Relaxed structures: P63mc InN(10-10) on Fd-3m ZnGa2O4(111)

3 cells of InN(10-10) on 2 of ZnGa2O4(111), with [0001] along [1-10]; the film is strained by +2.8% and −4.0% in the plane and +0.9% along its normal. The learned potential PET-MAD placed the film on the substrate, for up to three pairs of terminations. DFT then relaxed up to 6 Å on each side of the interface, with the rest of the substrate held and the rest of the film rigid, and the same atoms of each slab alone.

The interface (32 Ga, 48 In, 48 N, 64 O and 16 Zn atoms), relaxed in r2SCAN+rVV10:
208
Lattice="-2.9424 5.0964 0 -8.8272 -5.0964 0 0 0 56" pbc="T T F"
Ga -5.886 3.393 6.672
Zn -5.973 -3.449 7.372
Zn -2.861 1.744 7.406
O -2.982 -0.127 7.516
O -7.248 2.604 7.534
O -4.54 2.577 7.525
O -10.18 -2.481 7.734
O -7.443 -2.467 7.691
O -8.798 -0.116 7.693
O -5.845 0.022 7.841
O -0.044 -0.025 7.824
Ga -8.789 -3.37 8.683
Ga -7.383 -0.867 8.665
Ga -10.254 -0.83 8.681
Ga -4.491 -0.826 8.868
Ga -5.906 1.618 8.868
Ga -4.317 4.302 8.897
O -2.935 -1.694 9.715
O -8.808 -1.688 9.822
O -7.503 -4.332 9.96
O -5.855 -1.556 9.997
O -7.217 0.804 9.999
O -4.504 0.796 9.976
O -1.366 0.766 10
O -2.961 3.531 10.001
Zn -5.932 -3.425 10.627
Zn -2.898 1.725 10.662
Ga -8.792 -5.076 11.203
Ga -5.921 -0.02 11.229
Zn -8.835 -1.703 11.75
Zn -2.934 -1.694 11.808
O -8.827 -3.553 12.479
O -10.433 -0.772 12.479
O -7.222 -0.772 12.479
O -4.548 -0.772 12.479
O -1.337 -0.772 12.479
O -5.885 1.544 12.479
O -5.885 -3.398 12.589
O -2.942 1.699 12.589
Ga -7.356 -4.247 13.625
Ga -5.885 -1.699 13.625
Ga -7.356 0.849 13.625
Ga -4.414 0.849 13.625
Ga -1.471 0.849 13.625
Ga -2.942 3.398 13.625
O -5.885 0 14.662
O 0 0 14.662
O -7.222 -2.626 14.772
O -4.548 -2.626 14.772
O -8.827 0.155 14.772
O -2.942 0.155 14.772
O -4.279 2.471 14.772
O -1.606 2.471 14.772
Zn -8.827 -1.699 15.427
Zn -2.942 -1.699 15.427
Ga -5.885 -3.398 16.028
Ga -2.942 1.699 16.028
Zn -5.885 0 16.628
Zn 0 0 16.628
O -7.222 -4.169 17.284
O -5.885 -1.854 17.284
O -7.49 0.927 17.284
O -4.279 0.927 17.284
O -1.605 0.927 17.284
O -2.942 3.243 17.284
O -8.827 -1.699 17.394
O -2.942 -1.699 17.394
Ga -7.356 -2.548 18.43
Ga -4.414 -2.548 18.43
Ga -8.827 0 18.43
Ga -2.942 0 18.43
Ga -4.414 2.548 18.43
Ga -1.471 2.548 18.43
O -5.885 -3.398 19.467
O -2.942 1.699 19.467
O -8.827 -3.243 19.577
O -10.164 -0.927 19.577
O -7.49 -0.927 19.577
O -4.279 -0.927 19.577
O -1.605 -0.927 19.577
O -5.885 1.854 19.577
Zn -5.882 0.002 20.217
Zn -8.822 -5.092 20.278
Ga -8.864 -1.736 20.835
Ga -2.94 -1.682 20.838
Zn -8.773 1.716 21.328
Zn -2.93 1.719 21.446
O -8.832 -0.116 22.03
O -10.149 -2.477 22.108
O -7.411 -2.497 22.084
O -2.892 -0.157 22.102
O -4.545 2.685 22.066
O -4.295 -2.444 22.182
O -5.852 0.025 22.178
O -8.76 -5.013 22.258
Ga -7.361 -0.825 23.052
Ga -1.419 -0.796 23.242
Ga -10.284 -0.853 23.334
Ga -4.337 -0.743 23.317
Ga -5.761 1.727 23.265
Ga -8.842 -3.398 23.41
Zn -5.876 -3.267 23.881
O -8.758 -1.663 24.169
O -4.406 0.87 24.249
O -7.252 0.831 24.261
O -2.965 3.569 24.299
O -5.899 -1.451 24.388
O -5.936 3.349 24.415
O -1.305 0.704 24.497
O -10.282 0.817 24.499
Zn -2.859 1.748 24.974
Ga -6.651 -0.278 25.635
In -3.549 4.458 26.321
In -6.425 2.722 26.536
In -9.459 0.903 26.654
N -8.145 -0.784 26.805
N -2.6 2.541 26.782
N -5.629 0.737 26.896
In -9.447 -2.39 27.487
N -8.4 -4.298 27.586
N -5.389 -2.594 27.616
N -2.427 -0.849 27.564
In -3.634 0.953 27.691
In -6.483 -0.811 28.176
N -9.818 -1.751 29.602
In -10.944 0.119 29.626
In -5.008 3.553 29.613
N -3.969 1.648 29.715
In -7.958 1.822 29.707
N -6.919 -0.019 30.026
N -6.904 -3.464 30.74
N -3.915 -1.741 30.741
In -2.091 1.866 30.724
In -8.064 -1.625 30.821
N -1.009 -0.04 30.753
In -4.965 0.151 30.845
N -8.373 -0.882 32.785
N -5.43 0.817 32.785
In -9.462 1.003 32.796
N -2.488 2.515 32.785
In -6.519 2.702 32.796
In -3.577 4.4 32.796
N -8.373 -4.28 33.87
N -5.431 -2.581 33.87
In -9.462 -2.394 33.859
N -2.488 -0.882 33.87
In -6.519 -0.695 33.859
In -3.577 1.004 33.859
N -9.844 -1.732 35.878
N -6.901 -0.033 35.878
In -10.933 0.153 35.889
N -3.959 1.666 35.878
In -7.991 1.852 35.889
In -5.048 3.551 35.889
N -6.902 -3.43 36.963
N -3.959 -1.732 36.963
In -7.99 -1.544 36.952
N -1.017 -0.033 36.963
In -5.048 0.155 36.952
In -2.106 1.853 36.952
N -8.373 -0.882 38.97
N -5.43 0.817 38.97
In -9.462 1.003 38.982
N -2.488 2.515 38.97
In -6.519 2.702 38.982
In -3.577 4.4 38.982
In -9.462 -2.394 40.045
In -6.519 -0.695 40.045
In -3.577 1.004 40.045
N -8.373 -4.28 40.055
N -5.431 -2.581 40.055
N -2.488 -0.882 40.055
N -9.844 -1.732 42.063
N -6.901 -0.033 42.063
In -10.933 0.153 42.074
N -3.959 1.666 42.063
In -7.991 1.852 42.074
In -5.048 3.551 42.074
N -6.902 -3.43 43.148
N -3.959 -1.732 43.148
In -7.99 -1.544 43.137
N -1.017 -0.033 43.148
In -5.048 0.155 43.137
In -2.106 1.853 43.137
N -8.38 -0.871 45.154
N -5.438 0.828 45.154
In -9.471 1.019 45.179
N -2.496 2.527 45.154
In -6.528 2.718 45.179
In -3.586 4.417 45.179
In -9.452 -2.412 46.164
In -6.509 -0.713 46.164
In -3.567 0.986 46.164
N -8.37 -4.284 46.254
N -5.428 -2.586 46.254
N -2.486 -0.887 46.254
N -9.851 -1.719 48.248
N -6.909 -0.02 48.248
N -3.967 1.679 48.248
In -10.932 0.156 48.348
In -7.989 1.855 48.348
In -5.047 3.554 48.348
In -7.886 -1.727 49.006
In -4.944 -0.029 49.006
In -2.001 1.67 49.006
N -6.884 -3.458 49.333
N -3.941 -1.759 49.333
N -0.999 -0.06 49.333

The strained slab of P63mc InN(10-10) alone (48 In and 48 N atoms), relaxed in r2SCAN+rVV10:
96
Lattice="-2.9424 5.0964 0 -8.8272 -5.0964 0 0 0 35.84" pbc="T T F"
N -8.353 -0.909 6.548
N -5.411 0.79 6.548
N -2.468 2.489 6.548
In -9.357 0.829 6.862
In -6.415 2.528 6.862
In -3.472 4.226 6.862
In -9.459 -2.39 7.538
In -6.517 -0.692 7.539
In -3.574 1.007 7.539
N -8.379 -4.263 7.645
N -5.436 -2.564 7.645
N -2.494 -0.865 7.645
N -9.839 -1.733 9.636
N -6.897 -0.034 9.636
N -3.955 1.664 9.636
In -10.921 0.14 9.713
In -7.979 1.838 9.713
In -5.036 3.537 9.713
N -6.906 -3.416 10.736
N -3.964 -1.718 10.736
In -7.996 -1.528 10.705
N -1.022 -0.019 10.736
In -5.054 0.171 10.705
In -2.112 1.87 10.705
N -8.371 -0.878 12.738
N -5.429 0.821 12.738
In -9.461 1.007 12.75
N -2.486 2.52 12.738
In -6.518 2.706 12.75
In -3.576 4.405 12.75
N -8.372 -4.276 13.823
N -5.429 -2.577 13.823
In -9.46 -2.389 13.813
N -2.487 -0.878 13.823
In -6.518 -0.691 13.813
In -3.575 1.008 13.813
N -9.842 -1.727 15.831
N -6.9 -0.028 15.831
In -10.932 0.158 15.842
N -3.958 1.67 15.831
In -7.989 1.856 15.842
In -5.047 3.555 15.842
N -6.9 -3.426 16.916
N -3.958 -1.727 16.916
In -7.989 -1.54 16.905
N -1.016 -0.028 16.916
In -5.047 0.159 16.905
In -2.104 1.858 16.905
N -8.371 -0.878 18.924
N -5.429 0.821 18.924
In -9.461 1.007 18.935
N -2.486 2.52 18.924
In -6.518 2.706 18.935
In -3.576 4.405 18.935
N -8.372 -4.276 20.009
N -5.429 -2.577 20.009
In -9.46 -2.389 19.998
N -2.487 -0.878 20.009
In -6.518 -0.691 19.998
In -3.575 1.008 19.998
N -9.842 -1.727 22.016
N -6.9 -0.028 22.016
In -10.932 0.158 22.028
N -3.958 1.67 22.016
In -7.989 1.856 22.028
In -5.047 3.555 22.028
N -6.9 -3.426 23.101
N -3.958 -1.727 23.101
In -7.989 -1.54 23.091
N -1.016 -0.028 23.101
In -5.047 0.159 23.091
In -2.104 1.858 23.091
N -8.379 -0.867 25.107
N -5.437 0.832 25.107
In -9.469 1.024 25.133
N -2.494 2.531 25.107
In -6.527 2.722 25.133
In -3.585 4.421 25.133
In -9.45 -2.408 26.118
In -6.508 -0.709 26.118
In -3.565 0.99 26.118
N -8.369 -4.28 26.207
N -5.427 -2.581 26.207
N -2.484 -0.883 26.207
N -9.85 -1.715 28.201
N -6.908 -0.016 28.201
N -3.965 1.683 28.201
In -10.93 0.16 28.302
In -7.988 1.859 28.302
In -5.045 3.558 28.302
In -7.885 -1.723 28.959
In -4.942 -0.024 28.959
In -2 1.675 28.959
N -6.882 -3.454 29.286
N -3.94 -1.755 29.286
N -0.998 -0.056 29.286
